Relaxed structures from a DFT study of these cases:
- the reaction Zr* + F* + HNMe2(g) → Zr(NMe2)* + HF(g) at a top Zr atom (originally bonded to 6 F) on β-ZrF4(100)
- the reaction Zr(NMe2)* + 3 F* → Zr vacancy + ZrF3(NMe2)(g) at a top Zr atom (originally bonded to 6 F) on β-ZrF4(100)
- the reaction Zr* + 4 F* → Zr vacancy + ZrF4(g) at a top Zr atom (originally bonded to 6 F) on β-ZrF4(100)
- the reaction Zr* + 4 F* + HNMe2(g) → Zr vacancy + ZrF3(NMe2)(g) + HF(g) at a top Zr atom (originally bonded to 6 F) on β-ZrF4(100)
- the etch reaction ZrF4(s) + HNMe2(g) → ZrF3(NMe2)(g) + HF(g) of bulk ZrF4 (C2/c)
- the reaction Zr* + F* + Ga(NMe2)3(g) → Zr(NMe2)* + GaF(NMe2)2(g) at a top Zr atom (originally bonded to 6 F) on β-ZrF4(100)
- the reaction Zr* + 4 F* + Ga(NMe2)3(g) → Zr vacancy + ZrF3(NMe2)(g) + GaF(NMe2)2(g) at a top Zr atom (originally bonded to 6 F) on β-ZrF4(100)
- a top Zr atom (originally bonded to 6 F) carrying 1 NMe2 (the surface has 1 F fewer) on β-ZrF4(100)

They can include metastable forms and reference structures, such as a clean host or a free molecule. Learned potentials proposed many of the starting structures, and made any amorphous part.

A slab (C2F127H6NZr32), relaxed in r2SCAN+rVV10 with the first 54 atoms held:
168
Lattice="12.5928 0 0 3.1541 12.1914 0 0 0 32.5" pbc="T T F"
F 8.293 0.229 6.013
F 3.203 1.425 6
F 3.574 6.325 6.014
F 11.076 7.521 6
F 10.513 4.226 6.604
F 6.764 6.041 6.618
F 5.794 10.322 6.604
F 14.638 12.137 6.618
F 1.495 4.386 6.896
F 9.369 10.482 6.896
F 5.878 0.895 7.079
F 13.751 6.991 7.079
F 4.005 3.724 7.285
F 11.879 9.819 7.285
Zr 4.113 1.719 7.613
Zr 2.83 5.574 7.57
Zr 11.987 7.815 7.613
Zr 10.704 11.67 7.57
F 10.845 2.102 8.087
F 6.126 8.197 8.088
F 8.74 5.354 8.188
F 4.021 11.45 8.188
F 11.486 5.972 8.32
F 6.767 12.068 8.32
F 4.787 5.819 8.4
F 12.66 11.915 8.4
Zr 11.532 0.152 8.48
Zr 10.416 4.125 8.471
Zr 6.812 6.248 8.48
Zr 5.697 10.221 8.471
F 7.436 0.999 9.049
F 2.662 2.151 9
F 2.717 7.094 9.049
F 10.536 8.247 9.001
F 0.376 1.393 9.327
F 5.309 2.244 9.284
F 8.855 3.015 9.265
F 12.305 3.808 9.312
F 6.688 4.335 9.289
F 8.249 7.488 9.327
F 13.182 8.34 9.285
F 4.135 9.111 9.265
F 7.586 9.904 9.312
F 14.561 10.431 9.289
F 2.225 4.56 9.396
F 10.1 10.656 9.396
F 10.72 0.757 10.428
Zr 7.088 2.545 10.386
Zr 1.327 2.974 10.4
F 10.132 5.055 10.414
F 6.001 6.853 10.428
Zr 2.369 8.641 10.386
Zr 9.201 9.069 10.4
F 5.413 11.15 10.414
F 6.199 0.955 11.438
F 1.831 1.192 11.45
F 14.087 7.051 11.442
F 9.706 7.289 11.447
F 8.638 1.643 11.493
F 3.095 3.337 11.492
F 8.028 4.056 11.46
F 13.392 4.643 11.539
F 3.924 7.74 11.489
F 10.963 9.435 11.498
F 3.312 10.148 11.463
F 8.669 10.741 11.535
F 12.281 2.461 11.564
F 5.622 3.471 11.559
F 7.562 8.556 11.565
F 13.497 9.577 11.553
Zr 9.382 5.392 12.342
Zr 4.663 11.486 12.346
F 12.211 0.095 12.362
Zr 10.608 1.465 12.367
F 10.29 3.488 12.386
F 7.496 6.196 12.364
Zr 5.887 7.56 12.367
F 5.573 9.584 12.392
F 5.094 5.684 12.75
F 11.387 5.685 12.768
F 6.669 11.781 12.781
F 12.962 11.784 12.751
F 2.694 5.184 13.118
F 12.482 7.883 13.144
F 10.56 11.266 13.129
F 4.605 1.787 13.182
Zr 4.297 3.817 13.173
Zr 13.4 5.988 13.157
Zr 12.178 9.912 13.173
Zr 8.684 12.082 13.155
F 6.918 1.269 13.939
F 1.501 0.654 13.968
F 9.309 1.798 13.986
F 2.65 2.853 14.037
F 13.085 4.06 14.039
F 8.617 4.341 14.02
F 9.384 6.758 13.966
F 2.181 7.348 13.982
F 4.577 7.882 13.978
F 8.366 10.121 14.017
F 3.902 10.428 14.026
F 11.811 1.86 14.076
F 6.219 3.664 14.068
F 7.083 7.952 14.087
F 10.555 8.93 14.068
F 14.095 9.743 14.073
F 4.908 0.15 15.106
Zr 0.971 2.312 15.141
Zr 7.813 2.728 15.11
F 4.156 4.619 15.109
F 12.712 6.29 15.096
Zr 8.849 8.409 15.135
Zr 3.105 8.82 15.127
F 12.034 10.723 15.095
F 9.56 3.206 16.135
F 4.886 9.256 16.127
F 8.213 0.96 16.198
F 2.655 1.474 16.191
F 6.041 2.195 16.178
F 8.097 6.756 16.226
F 3.5 7.042 16.215
F 13.921 8.295 16.208
F 9.754 10.018 16.241
F 0.267 0.721 16.284
F 1.879 3.878 16.276
F 10.464 7.574 16.26
F 12.13 3.094 16.423
F 7.336 4.221 16.509
F 7.456 9.138 16.486
F 2.672 10.293 16.525
Zr 4.501 1.11 17.045
Zr 12.364 7.218 17.038
Zr 11.23 11.245 17.034
Zr 3.339 5.131 17.051
F 6.722 11.454 17.144
F 13.266 11.787 17.122
F 11.444 5.382 17.187
F 5.386 5.719 17.204
F 11.975 9.306 17.332
F 4.119 3.209 17.354
F 14.077 6.047 17.412
F 9.381 12.163 17.46
Zr 10.71 3.512 17.948
Zr 7.299 5.729 17.899
Zr 5.994 9.607 17.953
Zr 15.165 11.83 17.951
F 9.202 5.116 18.233
F 4.495 11.126 18.271
F 11.677 1.617 18.402
F 6.982 7.641 18.451
F 9.223 2.517 18.633
F 4.542 8.55 18.64
F 4.285 1.126 18.911
F 3.447 5.223 18.923
F 12.268 7.281 18.92
H 14.793 9.562 18.868
F 11.387 11.3 18.915
F 11.554 4.061 19.546
F 6.777 4.914 19.511
F 6.907 10.13 19.52
C 14.421 10.014 19.808
N 14.502 11.468 19.766
H 13.387 9.676 19.933
H 15.057 9.591 20.592
H 10.901 1.03 20.793
C 13.982 12.143 20.931
H 12.931 11.879 21.082
H 14.544 11.861 21.828

A slab (C2F127H6NZr32), relaxed in r2SCAN+rVV10 with the first 54 atoms held:
168
Lattice="12.5928 0 0 3.1541 12.1914 0 0 0 32.5" pbc="T T F"
F 8.293 0.229 6.013
F 3.203 1.425 6
F 3.574 6.325 6.014
F 11.076 7.521 6
F 10.513 4.226 6.604
F 6.764 6.041 6.618
F 5.794 10.322 6.604
F 14.638 12.137 6.618
F 1.495 4.386 6.896
F 9.369 10.482 6.896
F 5.878 0.895 7.079
F 13.751 6.991 7.079
F 4.005 3.724 7.285
F 11.879 9.819 7.285
Zr 4.113 1.719 7.613
Zr 2.83 5.574 7.57
Zr 11.987 7.815 7.613
Zr 10.704 11.67 7.57
F 10.845 2.102 8.087
F 6.126 8.197 8.088
F 8.74 5.354 8.188
F 4.021 11.45 8.188
F 11.486 5.972 8.32
F 6.767 12.068 8.32
F 4.787 5.819 8.4
F 12.66 11.915 8.4
Zr 11.532 0.152 8.48
Zr 10.416 4.125 8.471
Zr 6.812 6.248 8.48
Zr 5.697 10.221 8.471
F 7.436 0.999 9.049
F 2.662 2.151 9
F 2.717 7.094 9.049
F 10.536 8.247 9.001
F 0.376 1.393 9.327
F 5.309 2.244 9.284
F 8.855 3.015 9.265
F 12.305 3.808 9.312
F 6.688 4.335 9.289
F 8.249 7.488 9.327
F 13.182 8.34 9.285
F 4.135 9.111 9.265
F 7.586 9.904 9.312
F 14.561 10.431 9.289
F 2.225 4.56 9.396
F 10.1 10.656 9.396
F 10.72 0.757 10.428
Zr 7.088 2.545 10.386
Zr 1.327 2.974 10.4
F 10.132 5.055 10.414
F 6.001 6.853 10.428
Zr 2.369 8.641 10.386
Zr 9.201 9.069 10.4
F 5.413 11.15 10.414
F 6.198 0.956 11.439
F 14.086 7.051 11.442
F 9.706 7.289 11.447
F 1.831 1.192 11.45
F 8.638 1.644 11.493
F 3.096 3.337 11.491
F 8.028 4.056 11.461
F 13.392 4.643 11.54
F 3.923 7.74 11.489
F 10.962 9.436 11.5
F 3.312 10.149 11.462
F 8.67 10.742 11.535
F 12.281 2.461 11.564
F 5.622 3.47 11.56
F 7.562 8.557 11.565
F 13.498 9.577 11.553
Zr 9.382 5.393 12.342
Zr 4.662 11.486 12.346
F 12.211 0.095 12.362
Zr 10.608 1.465 12.367
F 10.29 3.488 12.387
F 7.496 6.196 12.364
Zr 5.888 7.561 12.367
F 5.574 9.584 12.392
F 5.095 5.684 12.75
F 11.387 5.685 12.768
F 6.669 11.782 12.781
F 12.962 11.784 12.751
F 2.694 5.184 13.116
F 12.481 7.883 13.143
F 10.56 11.266 13.131
F 4.605 1.787 13.185
Zr 4.297 3.818 13.173
Zr 13.401 5.988 13.157
Zr 12.178 9.912 13.173
Zr 8.684 12.082 13.155
F 6.92 1.272 13.937
F 1.5 0.653 13.969
F 9.311 1.798 13.987
F 2.648 2.854 14.034
F 13.086 4.062 14.041
F 8.616 4.342 14.02
F 9.384 6.758 13.966
F 2.18 7.346 13.984
F 4.576 7.881 13.977
F 8.366 10.12 14.015
F 3.901 10.428 14.024
F 11.812 1.858 14.077
F 6.218 3.665 14.07
F 7.082 7.951 14.087
F 10.556 8.931 14.071
F 14.094 9.742 14.073
F 4.913 0.148 15.108
Zr 0.973 2.311 15.141
Zr 7.813 2.728 15.11
F 4.153 4.619 15.109
F 12.71 6.293 15.096
Zr 8.848 8.41 15.135
Zr 3.105 8.82 15.127
F 12.035 10.723 15.097
F 9.56 3.207 16.134
F 4.886 9.257 16.123
F 8.214 0.959 16.198
F 2.661 1.474 16.185
F 6.043 2.194 16.178
F 8.097 6.756 16.226
F 3.501 7.042 16.216
F 13.923 8.297 16.212
F 9.752 10.02 16.242
F 0.274 0.724 16.291
F 1.879 3.875 16.279
F 10.463 7.576 16.263
F 12.129 3.094 16.419
F 7.336 4.219 16.513
F 7.454 9.14 16.483
F 2.672 10.301 16.516
Zr 4.504 1.111 17.047
Zr 12.364 7.219 17.037
Zr 11.23 11.245 17.036
Zr 3.339 5.13 17.051
F 6.727 11.454 17.148
F 13.266 11.784 17.127
F 11.444 5.382 17.185
F 5.385 5.714 17.206
F 11.974 9.306 17.333
F 4.122 3.209 17.354
F 14.076 6.046 17.409
F 9.383 12.166 17.465
Zr 10.711 3.513 17.946
Zr 7.3 5.731 17.899
Zr 15.165 11.832 17.949
Zr 5.992 9.608 17.952
F 9.202 5.117 18.232
F 4.498 11.13 18.266
F 11.68 1.621 18.401
F 6.974 7.643 18.444
F 9.224 2.517 18.63
F 4.533 8.556 18.631
H 14.727 9.575 18.836
F 4.281 1.129 18.912
F 3.443 5.219 18.924
F 12.271 7.28 18.92
F 11.39 11.299 18.916
F 11.555 4.064 19.545
F 6.782 4.946 19.527
F 6.904 10.113 19.524
C 14.387 10.023 19.792
N 14.519 11.473 19.771
H 13.344 9.718 19.924
H 15.021 9.564 20.557
H 11.033 1.031 20.848
C 14.049 12.148 20.958
H 12.985 11.943 21.112
H 14.601 11.809 21.841

A slab (C2F127H6NZr32), relaxed in r2SCAN+rVV10 with the first 54 atoms held:
168
Lattice="12.5928 0 0 3.1541 12.1914 0 0 0 32.5" pbc="T T F"
F 8.293 0.229 6.013
F 3.203 1.425 6
F 3.574 6.325 6.014
F 11.076 7.521 6
F 10.513 4.226 6.604
F 6.764 6.041 6.618
F 5.794 10.322 6.604
F 14.638 12.137 6.618
F 1.495 4.386 6.896
F 9.369 10.482 6.896
F 5.878 0.895 7.079
F 13.751 6.991 7.079
F 4.005 3.724 7.285
F 11.879 9.819 7.285
Zr 4.113 1.719 7.613
Zr 2.83 5.574 7.57
Zr 11.987 7.815 7.613
Zr 10.704 11.67 7.57
F 10.845 2.102 8.087
F 6.126 8.197 8.088
F 8.74 5.354 8.188
F 4.021 11.45 8.188
F 11.486 5.972 8.32
F 6.767 12.068 8.32
F 4.787 5.819 8.4
F 12.66 11.915 8.4
Zr 11.532 0.152 8.48
Zr 10.416 4.125 8.471
Zr 6.812 6.248 8.48
Zr 5.697 10.221 8.471
F 7.436 0.999 9.049
F 2.662 2.151 9
F 2.717 7.094 9.049
F 10.536 8.247 9.001
F 0.376 1.393 9.327
F 5.309 2.244 9.284
F 8.855 3.015 9.265
F 12.305 3.808 9.312
F 6.688 4.335 9.289
F 8.249 7.488 9.327
F 13.182 8.34 9.285
F 4.135 9.111 9.265
F 7.586 9.904 9.312
F 14.561 10.431 9.289
F 2.225 4.56 9.396
F 10.1 10.656 9.396
F 10.72 0.757 10.428
Zr 7.088 2.545 10.386
Zr 1.327 2.974 10.4
F 10.132 5.055 10.414
F 6.001 6.853 10.428
Zr 2.369 8.641 10.386
Zr 9.201 9.069 10.4
F 5.413 11.15 10.414
F 6.199 0.956 11.439
F 14.086 7.051 11.442
F 9.705 7.289 11.448
F 1.831 1.192 11.451
F 8.638 1.644 11.493
F 3.095 3.337 11.491
F 8.028 4.056 11.461
F 13.392 4.643 11.54
F 3.923 7.74 11.489
F 10.963 9.435 11.499
F 3.312 10.149 11.463
F 8.669 10.742 11.534
F 12.28 2.461 11.564
F 5.622 3.47 11.56
F 7.562 8.557 11.565
F 13.497 9.577 11.553
Zr 9.382 5.393 12.342
Zr 4.662 11.486 12.346
F 12.211 0.095 12.361
Zr 10.608 1.465 12.367
F 10.29 3.488 12.387
F 7.495 6.196 12.365
Zr 5.888 7.56 12.368
F 5.574 9.584 12.391
F 5.094 5.684 12.75
F 11.387 5.685 12.768
F 6.669 11.782 12.78
F 12.962 11.784 12.751
F 2.694 5.183 13.118
F 12.482 7.883 13.144
F 10.56 11.266 13.128
F 4.606 1.787 13.184
Zr 4.297 3.817 13.173
Zr 13.401 5.988 13.157
Zr 12.178 9.912 13.172
Zr 8.684 12.082 13.155
F 6.919 1.268 13.941
F 1.5 0.653 13.969
F 9.309 1.799 13.986
F 2.65 2.853 14.036
F 13.085 4.06 14.04
F 8.617 4.342 14.021
F 9.384 6.758 13.966
F 2.18 7.346 13.985
F 4.577 7.881 13.978
F 8.367 10.121 14.015
F 3.901 10.428 14.025
F 11.811 1.858 14.076
F 6.22 3.664 14.069
F 7.082 7.952 14.087
F 10.556 8.931 14.069
F 14.094 9.742 14.073
F 4.908 0.149 15.107
Zr 0.972 2.311 15.141
Zr 7.813 2.729 15.11
F 4.156 4.618 15.109
F 12.71 6.292 15.095
Zr 8.849 8.41 15.135
Zr 3.105 8.82 15.129
F 12.034 10.725 15.095
F 9.561 3.208 16.134
F 4.885 9.257 16.125
F 8.215 0.962 16.199
F 2.656 1.474 16.189
F 6.041 2.194 16.177
F 8.097 6.757 16.228
F 3.503 7.041 16.217
F 13.924 8.296 16.211
F 9.754 10.018 16.242
F 0.269 0.722 16.288
F 1.879 3.877 16.276
F 10.464 7.575 16.262
F 12.13 3.094 16.42
F 7.335 4.22 16.513
F 7.456 9.141 16.482
F 2.673 10.298 16.519
Zr 4.502 1.11 17.045
Zr 12.364 7.219 17.037
Zr 11.23 11.246 17.034
Zr 3.338 5.129 17.053
F 6.723 11.454 17.145
F 13.266 11.786 17.124
F 11.445 5.382 17.186
F 5.384 5.711 17.213
F 11.974 9.307 17.333
F 4.119 3.207 17.354
F 14.076 6.047 17.409
F 9.382 12.163 17.461
Zr 10.711 3.513 17.947
Zr 7.301 5.731 17.901
Zr 15.165 11.832 17.95
Zr 5.993 9.609 17.954
F 9.204 5.118 18.23
F 4.497 11.129 18.268
F 11.679 1.62 18.401
F 6.976 7.645 18.444
F 9.223 2.518 18.632
F 4.537 8.556 18.637
H 14.749 9.571 18.846
F 4.288 1.126 18.911
F 3.438 5.216 18.925
F 12.268 7.28 18.919
F 11.387 11.301 18.915
F 11.554 4.064 19.545
F 6.79 4.948 19.531
F 6.908 10.124 19.522
C 14.396 10.02 19.796
N 14.508 11.473 19.767
H 13.356 9.703 19.924
H 15.029 9.575 20.569
H 10.972 1.034 20.821
C 14.014 12.149 20.943
H 12.954 11.922 21.092
H 14.566 11.833 21.834

A slab (C2F127H6NZr32), relaxed in r2SCAN+rVV10 with the first 54 atoms held:
168
Lattice="12.5928 0 0 3.1541 12.1914 0 0 0 32.5" pbc="T T F"
F 8.293 0.229 6.013
F 3.203 1.425 6
F 3.574 6.325 6.014
F 11.076 7.521 6
F 10.513 4.226 6.604
F 6.764 6.041 6.618
F 5.794 10.322 6.604
F 14.638 12.137 6.618
F 1.495 4.386 6.896
F 9.369 10.482 6.896
F 5.878 0.895 7.079
F 13.751 6.991 7.079
F 4.005 3.724 7.285
F 11.879 9.819 7.285
Zr 4.113 1.719 7.613
Zr 2.83 5.574 7.57
Zr 11.987 7.815 7.613
Zr 10.704 11.67 7.57
F 10.845 2.102 8.087
F 6.126 8.197 8.088
F 8.74 5.354 8.188
F 4.021 11.45 8.188
F 11.486 5.972 8.32
F 6.767 12.068 8.32
F 4.787 5.819 8.4
F 12.66 11.915 8.4
Zr 11.532 0.152 8.48
Zr 10.416 4.125 8.471
Zr 6.812 6.248 8.48
Zr 5.697 10.221 8.471
F 7.436 0.999 9.049
F 2.662 2.151 9
F 2.717 7.094 9.049
F 10.536 8.247 9.001
F 0.376 1.393 9.327
F 5.309 2.244 9.284
F 8.855 3.015 9.265
F 12.305 3.808 9.312
F 6.688 4.335 9.289
F 8.249 7.488 9.327
F 13.182 8.34 9.285
F 4.135 9.111 9.265
F 7.586 9.904 9.312
F 14.561 10.431 9.289
F 2.225 4.56 9.396
F 10.1 10.656 9.396
F 10.72 0.757 10.428
Zr 7.088 2.545 10.386
Zr 1.327 2.974 10.4
F 10.132 5.055 10.414
F 6.001 6.853 10.428
Zr 2.369 8.641 10.386
Zr 9.201 9.069 10.4
F 5.413 11.15 10.414
F 6.206 0.95 11.434
F 1.828 1.193 11.435
F 8.637 1.647 11.504
F 12.272 2.462 11.543
F 3.093 3.336 11.496
F 5.618 3.476 11.545
F 8.025 4.055 11.47
F 14.087 7.058 11.459
F 9.712 7.286 11.453
F 3.925 7.741 11.481
F 10.968 9.438 11.486
F 13.495 9.58 11.549
F 3.307 10.154 11.462
F 8.669 10.735 11.536
F 13.398 4.64 11.558
F 7.572 8.549 11.578
Zr 9.386 5.394 12.346
Zr 4.662 11.485 12.336
F 12.209 0.101 12.381
Zr 10.61 1.468 12.365
F 10.285 3.491 12.378
F 7.499 6.192 12.373
Zr 5.887 7.562 12.375
F 5.579 9.583 12.378
F 5.102 5.684 12.746
F 11.392 5.681 12.792
F 6.672 11.779 12.755
F 12.953 11.793 12.763
F 2.705 5.194 13.115
F 10.553 11.262 13.133
F 4.614 1.788 13.155
Zr 4.298 3.821 13.162
Zr 13.411 5.996 13.18
F 12.479 7.886 13.163
Zr 12.178 9.909 13.168
Zr 8.675 12.074 13.15
F 1.538 0.679 13.926
F 6.925 1.257 13.931
F 9.328 1.813 14.014
F 11.824 1.941 14.032
F 6.224 3.65 14.043
F 8.64 4.321 14.048
F 9.374 6.738 13.983
F 2.164 7.349 14.033
F 4.561 7.892 13.96
F 10.513 8.925 14.016
F 8.341 10.126 14.037
F 3.934 10.45 14.025
F 2.689 2.853 14.065
F 13.118 4.082 14.075
F 7.082 7.928 14.116
F 14.113 9.755 14.057
F 4.88 0.174 15.086
Zr 0.993 2.284 15.133
Zr 7.788 2.71 15.089
F 4.177 4.644 15.099
F 12.703 6.306 15.131
Zr 8.855 8.41 15.143
F 12.023 10.652 15.096
Zr 3.119 8.869 15.157
F 12.726 0.713 16.082
F 4.937 9.213 16.099
F 8.244 0.946 16.198
F 2.61 1.433 16.226
F 6.055 2.178 16.176
F 3.476 7.056 16.222
F 10.522 7.576 16.216
F 13.918 8.372 16.247
F 9.77 9.999 16.239
F 9.471 3.177 16.271
F 1.883 3.873 16.272
F 8.201 6.721 16.301
F 7.277 4.251 16.442
F 12.167 3.098 16.486
F 7.473 9.095 16.519
F 2.764 10.347 16.518
Zr 3.328 5.133 17.028
Zr 12.392 7.271 17.046
Zr 4.493 1.097 17.055
Zr 11.258 11.237 17.051
F 13.284 11.588 17.121
F 11.431 5.402 17.224
F 5.375 5.761 17.196
F 6.77 11.44 17.174
F 4.125 3.208 17.306
F 14.067 6.052 17.405
F 11.92 9.283 17.436
F 9.387 12.161 17.417
Zr 10.769 3.569 17.872
Zr 7.257 5.708 17.887
Zr 5.974 9.586 17.97
Zr 15.206 11.975 18.01
F 10.543 1.621 18.17
F 4.513 11.029 18.222
F 9.113 4.804 18.299
F 7.03 7.584 18.495
F 0.407 1.358 18.617
F 4.58 8.436 18.615
H 14.379 9.487 18.769
F 4.38 1.162 18.924
F 3.448 5.196 18.9
F 12.253 7.213 18.929
F 11.366 11.411 18.928
F 6.741 4.845 19.479
F 6.902 10.058 19.546
F 11.385 3.847 19.625
C 14.201 9.926 19.76
N 14.591 11.327 19.777
H 13.138 9.803 19.992
H 14.799 9.343 20.47
H 11.593 0.817 21.007
C 14.431 11.967 21.064
H 13.381 11.932 21.38
H 15.034 11.462 21.827
